Relaxed point defects in Li10ZnGeSi4Te4Se12 (C2)

Each is one defect in a periodic cell, named by the atoms that it adds and removes. Nearby atoms may have rearranged, and its site needn't be the most stable one. Unless it was free, the lattice is the bulk crystal's, which may come from another functional.

Zn in place of one Se atom (Ge3Li30Se35Si12Te12Zn4, charge -4), loosely relaxed in r2SCAN+rVV10:
96
Lattice="6.4055 -8.8722 0.0116 6.4055 8.8722 0.0116 -2.8216 0 20.2806" pbc="T T T"
Ge 6.009 2.82 0.099
Zn 9.136 -3.967 0.209
Se 8.13 1.643 0.566
Se 1.21 -1.537 0.655
Li 3.293 -0.018 1.211
Li 9.987 3.142 1.34
Li 5.121 6.461 1.502
Te 5.729 -1.424 1.969
Te 5.926 -7.049 2.313
Li 8.291 -5.483 2.469
Li 7.99 0.207 2.551
Te 6.288 4.472 2.799
Li 1.806 -2.391 2.928
Se 10.094 -1.208 3.285
Se 3.512 1.646 3.306
Se 3.506 -4.198 3.396
Si 5.376 -3.056 3.831
Si 11.777 0.09 3.993
Si 5.352 2.658 4.088
Se 7.284 -4.102 4.436
Se 0.788 -0.997 4.726
Se 7.088 1.361 4.689
Li 9.147 -2.564 5.14
Li 8.736 3.249 5.086
Li 2.682 0.463 5.289
Te 4.645 -1.556 5.861
Te 4.527 -7.366 5.953
Te 4.613 4.248 5.998
Li 6.678 -5.626 6.302
Li 6.603 6.12 6.328
Li 6.613 0.1 6.672
Se 8.429 4.64 7.211
Se 8.518 -1.347 7.266
Se 1.984 1.72 7.33
Si 3.862 -3.078 7.738
Si 10.286 -0.097 7.833
Si 3.805 2.863 7.941
Se 5.65 -4.407 8.288
Se 5.648 7.399 8.325
Se 5.601 1.506 8.439
Li 7.667 -3.011 8.936
Li 1.262 -0.084 8.876
Li 7.671 2.914 8.859
Se 3.214 -1.617 9.405
Se 9.597 1.356 9.486
Se 3.165 4.327 9.597
Zn 5.043 -6 10.097
Zn 5.03 5.833 10.145
Zn 5.018 -0.123 10.184
Se 0.454 1.354 10.806
Se 6.856 4.309 10.81
Se 6.85 -1.625 10.896
Li 2.385 -3.018 11.349
Li 8.792 -0.066 11.417
Li 2.368 2.871 11.51
Se 4.406 -4.432 11.915
Se 4.419 7.409 11.943
Se 4.418 1.464 11.977
Si 6.169 -3.102 12.526
Si -0.205 -0.115 12.452
Si 6.193 2.838 12.462
Se 1.612 -1.308 13
Se 8.005 1.653 13.031
Se 1.542 4.575 13.14
Li 3.462 -5.772 13.802
Li 3.452 0.134 13.848
Li 3.432 6.065 13.825
Te -0.96 1.31 14.409
Te 5.457 4.302 14.389
Te 5.43 -1.648 14.476
Li 1.061 -2.677 15.045
Li 7.436 0.306 15.071
Li 0.974 3.288 15.224
Se 2.848 -4.314 15.641
Se 2.856 1.702 15.585
Se 9.198 -1.348 15.679
Si -1.764 -0.259 16.324
Si 4.622 -3.174 16.424
Si 4.689 2.77 16.36
Se -0.018 -1.5 16.928
Se 6.457 1.535 16.953
Se 6.368 -4.383 17.158
Li 1.732 0.256 17.299
Li 1.87 -5.664 17.561
Li 8.302 -2.775 17.609
Te 4.029 -7.418 17.991
Te 3.807 -1.415 17.998
Te 4.029 4.367 18.104
Li 5.898 0.088 19.037
Li -0.139 2.592 19.064
Li -0.318 -2.848 19.152
Se 1.655 1.001 19.59
Se 1.668 -4.413 19.691
Se 7.446 -1.834 19.733
Ge 3.693 -3.211 20.178
Ge 9.341 -0.013 20.268

Zn in place of one Se atom (Ge3Li30Se35Si12Te12Zn4, charge +1, atomic moments summing to 0.6 μB), relaxed in r2SCAN+rVV10:
96
Lattice="6.4055 -8.8722 0.0116 6.4055 8.8722 0.0116 -2.8216 0 20.2806" pbc="T T T"
Ge 6.368 8.565 0.137
Se 8.571 1.415 0.301
Se 1.881 -1.42 0.765
Li 3.827 0.114 1.232
Li 9.919 3.21 1.426
Li 10.385 -2.744 1.579
Te 5.934 -1.707 1.813
Te 5.737 -7.411 2.026
Te 5.935 4.372 2.111
Li 8.067 0.135 2.482
Li 1.622 -2.793 2.84
Li 1.6 2.744 2.942
Se 3.618 1.408 3.367
Se 3.519 -4.35 3.465
Se 9.841 -1.34 3.491
Si 5.37 -3.164 3.854
Si 5.362 2.691 3.931
Si 11.649 -0.146 4.025
Se 7.258 -4.268 4.39
Se 7.237 1.566 4.405
Se 0.715 -1.216 4.543
Li 2.641 0.229 5.344
Li 8.933 3.187 5.344
Li 9.014 -2.729 5.385
Te 4.761 -1.571 5.793
Te 4.709 4.3 5.839
Te 4.659 -7.408 5.909
Li 6.752 -5.615 6.432
Li 6.749 0.269 6.448
Li 6.661 6.198 6.49
Se 2.1 -4.155 7.251
Se 8.521 -1.23 7.323
Se 2.112 1.722 7.273
Si 3.96 -3.031 7.771
Si 3.947 2.866 7.834
Si 10.34 -0.058 7.868
Se 5.736 -4.351 8.335
Se 5.749 1.557 8.354
Se 5.729 7.51 8.388
Li 7.71 -2.912 9.005
Li 1.317 0.078 8.999
Li 7.715 3.039 8.962
Se 3.313 -1.499 9.352
Se 9.672 1.469 9.438
Se 3.282 4.397 9.414
Zn 5.081 -5.911 10.154
Zn 5.123 -0.041 10.151
Zn 5.075 5.911 10.16
Se 6.887 4.425 10.928
Se 6.9 -1.545 10.992
Se 0.459 1.472 10.967
Li 2.452 -2.864 11.319
Li 8.845 0.057 11.36
Li 2.434 3.053 11.41
Se 4.443 1.58 11.934
Se 4.42 -4.325 11.952
Se 4.421 7.494 11.981
Si -0.213 -0.057 12.53
Si 6.226 2.886 12.481
Si 6.203 -3.05 12.571
Se 1.624 -1.216 13.045
Se 8.041 1.725 13.048
Se 1.581 4.632 13.193
Li 3.447 -5.657 13.792
Li 3.459 0.269 13.788
Li 3.424 6.17 13.832
Te 5.41 -1.564 14.528
Te -0.984 1.421 14.533
Te 5.444 4.355 14.479
Li 1.161 -2.583 15.025
Li 7.53 0.244 14.953
Li 1.087 3.24 15.235
Se 2.907 -4.319 15.765
Se 9.259 -1.323 15.817
Se 2.936 1.563 15.813
Si 4.685 -3.136 16.433
Si -1.733 -0.193 16.389
Si 4.716 2.761 16.368
Se 6.644 1.628 16.876
Se 0.082 -1.356 17.009
Se 6.445 -4.334 17.148
Li 7.322 4.243 17.196
Li 2.028 6.027 17.594
Li 1.888 0.272 17.709
Te 4.178 4.388 18.232
Te 3.958 -1.615 18.337
Te 3.919 -7.452 18.422
Li 6.247 -0.242 18.75
Li -0.28 -2.671 19.094
Zn 7.637 2.17 19.092
Li 5.941 -5.597 19.214
Se 1.52 -4.359 19.678
Se 1.399 1.692 19.662
Se 8.129 -1.618 19.761
Ge 3.835 -3.6 20.219
Ge 3.532 2.649 20.248

Zn in place of one Se atom (Ge3Li30Se35Si12Te12Zn4, charge -1, atomic moments summing to 0.6 μB), relaxed in r2SCAN+rVV10:
96
Lattice="6.4055 -8.8722 0.0116 6.4055 8.8722 0.0116 -2.8216 0 20.2806" pbc="T T T"
Zn 6.625 -5.947 0.11
Ge 6.821 -3.265 0.081
Se 1.841 -1.264 0.576
Se 8.266 1.558 0.644
Li 3.726 0.191 1.257
Li 10.333 -2.408 1.393
Li 10.083 3.149 1.357
Te 5.785 -1.494 1.99
Te 5.73 4.443 1.985
Te 5.632 -7.501 2.381
Li 7.862 -5.853 2.64
Li 7.852 6.283 2.636
Li 7.858 0.202 2.72
Se 3.276 -4.228 3.3
Se 3.373 1.569 3.309
Se 9.626 -1.444 3.541
Si 5.143 -3.113 3.82
Si 5.146 2.789 3.892
Si 11.43 -0.268 4.182
Se 6.97 -4.297 4.389
Se 7.004 1.716 4.517
Se 0.501 -1.401 4.623
Li 2.396 0.202 5.176
Li 8.857 3.277 5.212
Li 8.689 -2.759 5.414
Te 4.535 -1.582 5.807
Te 4.47 4.349 5.837
Te 10.825 1.357 6.039
Li 6.529 -5.718 6.372
Li 6.55 0.222 6.426
Li 6.524 6.028 6.547
Se 1.968 1.671 7.165
Se 8.414 4.607 7.283
Se 8.297 -1.263 7.401
Si 3.835 -3.075 7.775
Si 3.788 2.813 7.78
Si 10.141 -0.129 7.974
Se 5.615 -4.409 8.305
Se 5.585 1.513 8.322
Se 5.543 7.4 8.373
Li 1.215 -0.073 8.794
Li 7.599 -3.025 9.017
Li 7.622 2.899 8.953
Se 3.199 -1.566 9.377
Se 3.162 4.297 9.418
Se 9.544 1.372 9.601
Zn 5.011 -5.986 10.142
Zn 5.013 -0.075 10.157
Zn 4.996 5.778 10.158
Se 0.464 1.374 10.719
Se 6.831 -1.574 10.929
Se 6.83 4.309 10.901
Li 2.398 -3.01 11.29
Li 2.379 2.902 11.392
Li 8.793 -0.066 11.532
Se 4.46 7.405 11.945
Se 4.399 -4.391 11.952
Se 4.419 1.507 11.989
Si -0.135 -0.125 12.35
Si 6.174 -3.074 12.533
Si 6.202 2.825 12.536
Se 1.707 -1.26 12.921
Se 8.026 1.686 13.139
Se 1.56 4.581 13.084
Li 3.452 6.033 13.76
Li 3.509 -5.728 13.851
Li 3.452 0.232 13.899
Te -0.832 1.341 14.296
Te 5.491 -1.56 14.489
Te 5.505 4.362 14.468
Li 1.262 -2.716 14.918
Li 7.572 0.255 15.134
Li 1.1 3.313 15.211
Se 9.409 -1.39 15.669
Se 3.051 -4.263 15.767
Se 2.982 1.734 15.8
Si -1.514 -0.289 16.134
Si 4.841 2.813 16.428
Si 4.817 -3.07 16.459
Se 0.26 -1.478 16.81
Se 6.639 1.626 16.995
Se 6.632 -4.2 17.144
Li 2.143 -5.702 17.589
Li 1.982 0.243 17.558
Li 2.146 6.254 17.664
Te 4.373 -7.459 17.913
Te 4.106 -1.436 18.244
Te 4.27 4.474 18.331
Li 0.025 -2.659 19.042
Li 6.206 0.205 18.983
Li -0.158 3.136 19.058
Se 1.857 -4.39 19.727
Se 8.129 -1.22 19.657
Se 1.689 1.6 19.656
Ge 3.601 -8.735 20.265
Ge 3.588 2.784 20.276

Zn in place of one Te atom (Ge3Li30Se36Si12Te11Zn4, charge +2), loosely relaxed in r2SCAN+rVV10:
96
Lattice="6.4055 -8.8722 0.0116 6.4055 8.8722 0.0116 -2.8216 0 20.2806" pbc="T T T"
Ge 6.609 2.719 0.037
Se 8.241 -4.529 0.6
Se 1.867 -1.253 0.711
Se 8.542 1.436 0.713
Li 10.117 -3.037 1.212
Li 3.77 0.252 1.325
Li 10.194 3.228 1.335
Zn 10.794 0.001 1.503
Te 5.761 -1.586 1.972
Te 5.898 4.351 1.999
Li 7.956 -5.696 2.726
Li 7.766 0.154 2.714
Li 7.978 6.078 2.67
Se 9.739 -1.456 3.259
Se 3.382 1.587 3.342
Se 3.376 -4.388 3.367
Si 5.163 -3.167 3.916
Si 5.187 2.764 3.926
Si 11.502 -0.184 3.968
Se 0.627 -1.148 4.326
Se 6.982 -4.329 4.493
Se 7.012 1.634 4.521
Li 2.499 0.338 5.303
Li 8.762 3.267 5.295
Li 8.765 -2.85 5.381
Te 4.531 -1.552 5.798
Te 10.871 1.432 5.785
Te 4.584 4.398 5.803
Li 6.604 6.257 6.399
Li 6.53 -5.687 6.487
Li 6.528 0.254 6.5
Se 8.382 -1.242 7.214
Se 1.991 1.763 7.253
Se 8.362 4.731 7.254
Si 3.804 -3.013 7.806
Si 10.207 -0.102 7.809
Si 3.82 2.918 7.818
Se 5.586 -4.337 8.327
Se 5.601 1.606 8.349
Se 5.612 7.502 8.307
Li 7.58 -2.901 8.96
Li 1.209 0.068 8.956
Li 7.596 3.038 8.955
Se 9.589 1.463 9.347
Se 3.181 -1.486 9.387
Se 3.183 4.447 9.383
Zn 5.006 -5.927 10.161
Zn 4.987 0.008 10.173
Zn 5.01 5.909 10.166
Se 6.798 -1.493 10.91
Se 0.398 1.453 10.918
Se 6.819 4.425 10.917
Li 8.782 0.051 11.333
Li 2.381 3.013 11.337
Li 2.39 -2.896 11.36
Se 4.388 -4.337 11.962
Se 4.378 1.595 11.98
Se 4.377 7.496 11.963
Si 6.183 -3.032 12.497
Si -0.23 -0.081 12.501
Si 6.18 2.895 12.5
Se 8.014 1.733 13.024
Se 1.622 4.705 13.024
Se 1.605 -1.219 13.062
Li 3.429 -5.669 13.827
Li 3.452 0.253 13.865
Li 3.425 6.196 13.879
Te 5.479 -1.57 14.507
Te -0.968 1.392 14.486
Te 5.477 4.393 14.49
Li 7.588 0.249 14.991
Li 1.154 3.216 14.963
Li 1.173 -2.666 15.051
Se 2.973 -4.278 15.802
Se 2.986 1.699 15.82
Se 9.364 -1.318 15.929
Si 4.842 -3.211 16.38
Si -1.574 -0.209 16.401
Si 4.865 2.762 16.366
Se 6.651 1.547 16.917
Se 6.613 -4.455 16.953
Se 0.228 -1.379 16.998
Li 2.061 -5.727 17.591
Li 2.151 0.158 17.562
Li 2.108 5.903 17.576
Te 4.269 -7.361 18.3
Te 4.253 -1.575 18.296
Te 4.359 4.38 18.366
Li 6.278 0.184 18.914
Li 0.104 3.052 19.028
Li -0.039 -2.669 19.083
Se 1.689 -4.388 19.661
Se 8.111 -1.401 19.703
Se 1.964 1.435 19.717
Ge 3.597 -3.219 20.256
Ge 3.627 8.804 20.265

Zn in place of one Te atom (Ge3Li30Se36Si12Te11Zn4, charge +1, atomic moments summing to 0.6 μB), relaxed in r2SCAN+rVV10:
96
Lattice="6.4055 -8.8722 0.0116 6.4055 8.8722 0.0116 -2.8216 0 20.2806" pbc="T T T"
Ge 0.17 0.126 0.082
Ge 6.577 2.735 0.073
Se 8.289 -4.524 0.57
Se 1.923 -1.315 0.615
Se 8.511 1.449 0.727
Li 10.098 -2.943 1.236
Li 3.773 0.176 1.325
Li 10.201 3.215 1.352
Zn 10.758 0.081 1.578
Te 5.787 -1.61 1.974
Te 5.878 4.388 2.014
Li 7.991 -5.664 2.714
Li 7.811 0.096 2.74
Li 7.973 6.178 2.664
Se 3.377 1.575 3.321
Se 3.336 -4.362 3.355
Se 9.673 -1.572 3.374
Si 5.153 -3.191 3.91
Si 11.419 -0.16 3.893
Si 5.176 2.759 3.909
Se 0.553 -1.147 4.347
Se 6.95 -4.373 4.514
Se 7.006 1.633 4.505
Li 2.435 0.31 5.25
Li 8.757 3.267 5.291
Li 8.732 -2.846 5.392
Te 4.517 -1.554 5.785
Te 10.812 1.406 5.803
Te 4.562 4.376 5.807
Li 6.574 6.265 6.367
Li 6.478 -5.748 6.491
Li 6.528 0.236 6.476
Se 1.989 1.734 7.231
Se 8.346 -1.257 7.267
Se 8.339 4.737 7.255
Si 3.793 -3.018 7.79
Si 10.179 -0.096 7.809
Si 3.816 2.891 7.798
Se 5.573 -4.344 8.322
Se 5.601 1.584 8.339
Se 5.582 7.485 8.305
Li 1.194 0.041 8.917
Li 7.602 3.018 8.941
Li 7.58 -2.934 8.973
Se 3.178 -1.494 9.381
Se 9.564 1.442 9.391
Se 3.181 4.412 9.382
Zn 4.978 -5.933 10.151
Zn 4.99 -0.004 10.16
Zn 5.004 5.892 10.153
Se 6.801 -1.503 10.908
Se 0.398 1.448 10.866
Se 6.815 4.4 10.916
Li 2.387 -2.915 11.336
Li 2.377 2.994 11.335
Li 8.785 0.036 11.365
Se 4.389 -4.336 11.963
Se 4.384 1.581 11.977
Se 4.393 7.48 11.961
Si 6.181 -3.028 12.502
Si -0.213 -0.08 12.464
Si 6.18 2.882 12.514
Se 1.628 -1.219 13.015
Se 1.615 4.691 13.02
Se 8.012 1.723 13.057
Li 3.449 -5.678 13.83
Li 3.445 0.26 13.867
Li 3.425 6.177 13.871
Te -0.942 1.383 14.444
Te 5.479 -1.543 14.491
Te 5.473 4.381 14.498
Li 1.204 -2.685 14.999
Li 7.605 0.248 15.04
Li 1.158 3.23 14.992
Se 3.017 -4.265 15.795
Se 2.984 1.688 15.832
Se 9.399 -1.337 15.912
Si 4.869 -3.17 16.385
Si -1.534 -0.218 16.371
Si 4.853 2.767 16.397
Se 6.692 -4.337 16.945
Se 0.273 -1.405 16.929
Se 6.647 1.561 16.947
Li 2.127 -5.753 17.577
Li 2.13 0.167 17.602
Li 2.101 6.071 17.72
Te 4.35 -7.352 18.193
Te 4.249 -1.558 18.312
Te 4.331 4.392 18.378
Li 0.001 -2.704 19.022
Li 6.292 0.188 18.953
Li 0.11 3.08 18.953
Se 1.724 -4.429 19.656
Se 1.925 1.463 19.741
Se 8.175 -1.254 19.819
Ge 3.62 -3.242 20.259

Zn in place of one Si atom (Ge3Li30Se36Si11Te12Zn4, charge -2), relaxed in r2SCAN+rVV10:
96
Lattice="6.4055 -8.8722 0.0116 6.4055 8.8722 0.0116 -2.8216 0 20.2806" pbc="T T T"
Ge 6.396 2.737 0.018
Ge 6.388 8.646 0.055
Se 8.291 -4.391 0.581
Se 8.287 1.533 0.619
Se 1.862 -1.442 0.656
Li 10.056 -2.772 1.318
Li 3.695 0.16 1.278
Li 10.072 3.166 1.284
Te 5.74 -7.437 2.001
Te 5.773 -1.546 1.966
Te 5.765 4.404 1.974
Li 7.888 -5.716 2.648
Li 7.883 0.168 2.677
Li 7.925 6.078 2.756
Se 3.379 -4.378 3.316
Se 3.332 1.589 3.259
Se 9.751 -1.393 3.359
Si 5.152 -3.144 3.938
Si 5.136 2.753 3.877
Si 11.544 -0.19 3.957
Se 6.993 1.664 4.442
Se 7.005 -4.302 4.451
Se 0.583 -1.297 4.499
Li 2.539 0.197 5.203
Li 8.757 -2.694 5.276
Li 8.745 3.312 5.307
Te 4.554 -1.577 5.749
Te 10.898 1.436 5.831
Te 4.469 4.355 5.762
Li 6.508 0.206 6.394
Li 6.613 -5.699 6.478
Li 6.531 6.093 6.453
Se 2.041 1.658 7.186
Se 8.372 -1.236 7.272
Se 8.193 4.592 7.26
Si 10.206 -0.079 7.819
Si 3.848 2.831 7.755
Zn 3.772 -3.166 7.895
Se 5.621 1.532 8.333
Se 5.619 7.505 8.309
Se 5.75 -4.481 8.365
Li 7.62 2.957 8.897
Li 7.59 -2.982 8.955
Li 1.24 0.06 8.965
Se 3.24 4.383 9.343
Se 9.604 1.415 9.442
Se 3.085 -1.436 9.489
Zn 5.08 -5.959 10.077
Zn 4.873 -0.057 10.128
Zn 5.074 5.857 10.082
Se 6.801 -1.498 10.91
Se 6.879 4.384 10.925
Se 0.425 1.397 10.987
Li 2.398 3.004 11.298
Li 2.436 -2.847 11.361
Li 8.802 0.011 11.376
Se 4.406 -4.366 11.953
Se 4.413 1.61 11.975
Se 4.42 7.432 11.958
Si 6.182 -3.049 12.456
Si -0.206 -0.139 12.535
Si 6.204 2.895 12.509
Se 1.612 4.671 13.029
Se 8.016 1.711 13.092
Se 1.582 -1.3 13.19
Li 3.457 -5.672 13.811
Li 3.445 0.236 13.799
Li 3.443 6.141 13.832
Te 5.472 -1.566 14.469
Te -0.96 1.379 14.5
Te 5.476 4.374 14.52
Li 1.147 3.211 14.999
Li 7.551 0.253 15.055
Li 1.142 -2.728 15.15
Se 3.006 -4.3 15.807
Se 9.383 -1.328 15.829
Se 2.983 1.643 15.787
Si 4.843 -3.16 16.376
Si -1.592 -0.204 16.416
Si 4.823 2.757 16.396
Se 6.646 -4.355 16.943
Se 0.205 -1.385 17.026
Se 6.622 1.56 16.971
Li 2.089 -5.748 17.611
Li 2.101 0.182 17.6
Li 2.085 6.089 17.629
Te 4.201 -7.451 18.334
Te 4.228 -1.53 18.275
Te 4.216 4.386 18.308
Li -0.106 -2.783 19.049
Li 6.311 0.181 19.014
Li -0.084 3.133 18.973
Se 1.709 -4.389 19.64
Se 8.097 -1.437 19.692
Se 1.704 1.52 19.651
Ge 3.582 -3.163 20.283

Zn in place of one Si atom (Ge3Li30Se36Si11Te12Zn4, charge -1, atomic moments summing to 0.6 μB), loosely relaxed in r2SCAN+rVV10:
96
Lattice="6.4055 -8.8722 0.0116 6.4055 8.8722 0.0116 -2.8216 0 20.2806" pbc="T T T"
Ge 6.386 8.637 0.024
Se 8.27 -4.389 0.614
Se 1.857 -1.447 0.641
Se 8.267 1.506 0.612
Li 10.07 3.116 1.226
Li 10.066 -2.788 1.304
Li 3.656 0.176 1.254
Te 5.732 -7.435 1.981
Te 5.722 -1.544 1.983
Te 5.761 4.36 1.998
Li 7.847 -5.703 2.676
Li 7.854 0.153 2.652
Li 7.888 6.076 2.711
Se 3.321 -4.421 3.231
Se 9.711 -1.398 3.328
Se 3.28 1.577 3.26
Si 5.075 -3.191 3.893
Si 11.519 -0.212 3.902
Si 5.109 2.694 3.879
Se 6.944 -4.277 4.483
Se 0.543 -1.331 4.472
Se 6.907 1.523 4.492
Li 2.408 0.233 5.186
Li 8.757 3.148 5.186
Li 8.779 -2.711 5.253
Te 4.333 -1.672 5.754
Te 10.911 1.422 5.803
Te 4.499 4.339 5.765
Li 6.597 -5.714 6.487
Li 6.442 0.12 6.507
Li 6.513 6.123 6.458
Se 2.07 -4.087 6.993
Se 2.054 1.667 7.207
Se 8.383 -1.268 7.266
Si 10.208 -0.079 7.791
Si 3.864 2.841 7.772
Zn 3.939 -3.155 8.137
Se 5.621 7.512 8.323
Se 5.841 -4.504 8.426
Se 5.663 1.574 8.36
Li 7.689 3.086 8.78
Li 7.644 -2.962 9.016
Li 1.236 0.062 8.969
Se 9.599 1.459 9.38
Se 3.261 4.383 9.365
Se 3.125 -1.401 9.507
Zn 5.109 -5.976 10.142
Zn 5.074 5.875 10.119
Zn 4.941 -0.032 10.19
Se 6.826 -1.492 10.949
Se 6.912 4.416 10.898
Se 0.439 1.379 10.995
Li 2.393 3.003 11.321
Li 2.438 -2.824 11.4
Li 8.817 0.055 11.356
Se 4.409 -4.349 11.952
Se 4.437 1.632 11.98
Se 4.408 7.454 11.957
Si 6.189 -3.041 12.504
Si 6.236 2.916 12.501
Si -0.208 -0.136 12.561
Se 8.045 1.734 13.078
Se 1.607 4.659 13.051
Se 1.591 -1.286 13.201
Li 3.478 -5.658 13.822
Li 3.458 0.242 13.803
Li 3.44 6.143 13.827
Te 5.472 -1.552 14.498
Te -0.953 1.39 14.512
Te 5.492 4.393 14.501
Li 7.569 0.263 15.047
Li 1.15 3.214 15.035
Li 1.156 -2.721 15.155
Se 3.005 -4.294 15.814
Se 9.385 -1.326 15.821
Se 2.995 1.648 15.783
Si 4.837 -3.162 16.409
Si -1.593 -0.208 16.422
Si 4.835 2.758 16.39
Se 6.641 -4.354 16.971
Se 0.213 -1.377 17.019
Se 6.63 1.56 16.963
Li 2.085 -5.747 17.602
Li 2.098 0.189 17.587
Li 2.085 6.094 17.619
Te 4.199 -7.434 18.326
Te 4.219 -1.514 18.294
Te 4.22 4.395 18.301
Li -0.104 -2.775 19.033
Li 6.314 0.177 19.002
Li -0.1 3.142 18.997
Se 1.695 -4.393 19.625
Se 1.688 1.52 19.636
Se 8.089 -1.445 19.682
Ge 3.563 -3.174 20.285
Ge 3.567 2.723 20.28

Zn in place of one Ge atom (Ge2Li30Se36Si12Te12Zn4, charge -2), relaxed in r2SCAN+rVV10:
96
Lattice="6.4055 -8.8722 0.0116 6.4055 8.8722 0.0116 -2.8216 0 20.2806" pbc="T T T"
Zn 6.407 -3.394 0.011
Ge 6.405 2.658 0.011
Ge 6.404 8.684 0.01
Se 1.886 -1.397 0.591
Se 8.267 1.443 0.64
Se 8.397 -4.472 0.652
Li 10.06 -2.847 1.279
Li 10.005 3.159 1.257
Li 3.736 0.144 1.353
Te 5.784 -7.393 2.001
Te 5.759 -1.575 2.029
Te 5.829 4.367 1.994
Li 7.981 6.09 2.648
Li 7.978 -5.672 2.666
Li 7.8 0.111 2.705
Se 9.782 -1.388 3.319
Se 3.377 -4.38 3.384
Se 3.383 1.577 3.38
Si 5.19 -3.147 3.857
Si 11.585 -0.199 3.858
Si 5.201 2.749 3.892
Se 7.005 -4.291 4.539
Se 0.616 -1.319 4.461
Se 7.048 1.666 4.541
Li 8.821 -2.695 5.199
Li 2.446 0.249 5.251
Li 8.848 3.249 5.293
Te 4.521 -1.575 5.837
Te 10.946 1.395 5.815
Te 4.536 4.374 5.805
Li 6.533 0.209 6.444
Li 6.562 6.152 6.436
Li 6.544 -5.692 6.465
Se 8.4 -1.257 7.231
Se 1.989 1.71 7.256
Se 8.376 4.679 7.3
Si 3.813 -3.027 7.803
Si 10.228 -0.09 7.772
Si 3.825 2.882 7.769
Se 5.595 -4.365 8.347
Se 5.606 1.561 8.334
Se 5.61 7.47 8.332
Li 7.617 -2.944 8.914
Li 1.218 0.018 8.942
Li 7.618 2.97 8.958
Se 3.174 -1.534 9.438
Se 9.589 1.41 9.396
Se 3.184 4.381 9.391
Zn 4.994 -5.958 10.153
Zn 4.994 -0.025 10.153
Zn 4.994 5.885 10.151
Se 6.818 -1.531 10.861
Se 0.403 1.411 10.905
Se 6.807 4.382 10.91
Li 2.374 2.972 11.345
Li 2.375 -2.943 11.387
Li 8.775 0.018 11.36
Se 4.395 -4.364 11.959
Se 4.384 1.561 11.971
Se 4.381 7.468 11.973
Si 6.178 -3.024 12.496
Si -0.237 -0.089 12.527
Si 6.168 2.882 12.531
Se 8.002 1.709 13.047
Se 1.612 4.68 13.003
Se 1.591 -1.256 13.069
Li 3.447 -5.693 13.84
Li 3.46 0.207 13.861
Li 3.429 6.149 13.869
Te 5.469 -1.583 14.468
Te -0.955 1.391 14.489
Te 5.456 4.372 14.495
Li 1.143 3.248 15.011
Li 1.171 -2.696 15.101
Li 7.545 0.247 15.053
Se 2.988 -4.29 15.765
Se 9.375 -1.321 15.842
Se 2.945 1.666 15.761
Si -1.595 -0.2 16.445
Si 4.791 2.75 16.41
Si 4.801 -3.147 16.45
Se 6.614 -4.381 16.919
Se 6.609 1.578 16.923
Se 0.208 -1.389 16.982
Li 2.01 -5.668 17.638
Li 2.188 0.115 17.598
Li 2.012 6.087 17.656
Te 4.206 -7.392 18.301
Te 4.226 -1.573 18.27
Te 4.164 4.368 18.31
Li 6.252 0.141 18.947
Li -0.064 -2.847 19.025
Li -0.022 3.165 19.048
Se 1.594 -4.474 19.657
Se 8.101 -1.399 19.709
Se 1.718 1.449 19.661

Zn in place of one Ge atom (Ge2Li30Se36Si12Te12Zn4, charge -1, atomic moments summing to 0.6 μB), loosely relaxed in r2SCAN+rVV10:
96
Lattice="6.4055 -8.8722 0.0116 6.4055 8.8722 0.0116 -2.8216 0 20.2806" pbc="T T T"
Se 1.91 -1.44 0.588
Se 8.13 1.396 0.587
Se 8.205 -4.094 0.973
Li 3.847 0.072 1.204
Li 9.953 3.039 1.246
Li 10.191 -2.706 1.321
Te 5.782 -7.423 1.986
Te 5.826 4.377 2.001
Te 5.993 -1.74 2.057
Li 7.98 -5.812 2.738
Li 7.895 0.165 2.746
Li 7.979 6.094 2.667
Se 3.389 -4.406 3.334
Se 3.488 1.46 3.289
Se 9.825 -1.367 3.359
Si 5.227 -3.278 3.912
Si 11.631 -0.186 3.906
Si 5.225 2.727 3.886
Se 0.657 -1.316 4.481
Se 7.079 1.668 4.545
Se 7.019 -4.417 4.625
Li 8.81 -2.725 5.197
Li 2.503 0.239 5.227
Li 8.884 3.244 5.29
Te 4.562 -1.63 5.802
Te 10.965 1.395 5.843
Te 4.519 4.336 5.784
Li 6.541 0.205 6.445
Li 6.549 6.131 6.431
Li 6.552 -5.757 6.582
Se 8.399 -1.267 7.213
Se 2.029 1.658 7.237
Se 8.387 4.672 7.276
Si 3.82 -3.045 7.802
Si 10.223 -0.106 7.779
Si 3.836 2.858 7.776
Se 5.631 1.558 8.331
Se 5.606 7.455 8.324
Se 5.6 -4.36 8.372
Li 7.623 -2.935 8.912
Li 1.206 0.009 8.946
Li 7.627 2.983 8.963
Se 3.191 -1.523 9.403
Se 9.585 1.405 9.389
Se 3.179 4.369 9.377
Zn 4.986 -5.964 10.166
Zn 5.014 -0.027 10.153
Zn 4.984 5.883 10.15
Se 6.826 -1.539 10.874
Se 0.404 1.421 10.903
Se 6.803 4.393 10.906
Li 2.38 -2.936 11.362
Li 8.776 0.02 11.356
Li 2.376 2.984 11.364
Se 4.387 -4.361 11.966
Se 4.392 1.561 11.966
Se 4.383 7.478 11.97
Si 6.175 -3.033 12.5
Si -0.229 -0.086 12.518
Si 6.175 2.882 12.518
Se 8.014 1.718 13.035
Se 1.597 -1.255 13.053
Se 1.597 4.674 13.05
Li 3.458 -5.699 13.845
Li 3.441 0.225 13.858
Li 3.43 6.161 13.862
Te 5.476 -1.561 14.46
Te -0.929 1.4 14.494
Te 5.449 4.367 14.486
Li 7.577 0.251 15.026
Li 1.141 -2.672 15.076
Li 1.116 3.298 15.098
Se 2.963 -4.257 15.742
Se 9.403 -1.302 15.847
Se 2.916 1.681 15.766
Si 4.761 -3.099 16.416
Si -1.558 -0.192 16.436
Si 4.778 2.745 16.387
Se 6.576 1.54 16.897
Se 6.535 -4.337 17.024
Se 0.231 -1.387 16.999
Li 1.988 -5.718 17.531
Li 2.092 0.221 17.637
Li 2.038 6.089 17.619
Te 4.174 -1.499 18.24
Te 4.2 -7.4 18.31
Te 4.166 4.383 18.283
Li 6.272 0.149 18.94
Li -0.054 -2.908 19.004
Li 6.144 -5.462 19.234
Se 1.569 -4.614 19.614
Se 1.541 1.659 19.64
Se 8.13 -1.399 19.678
Zn 3.464 -3.355 20.012
Ge 3.51 2.721 20.256
Ge 3.617 8.667 20.283
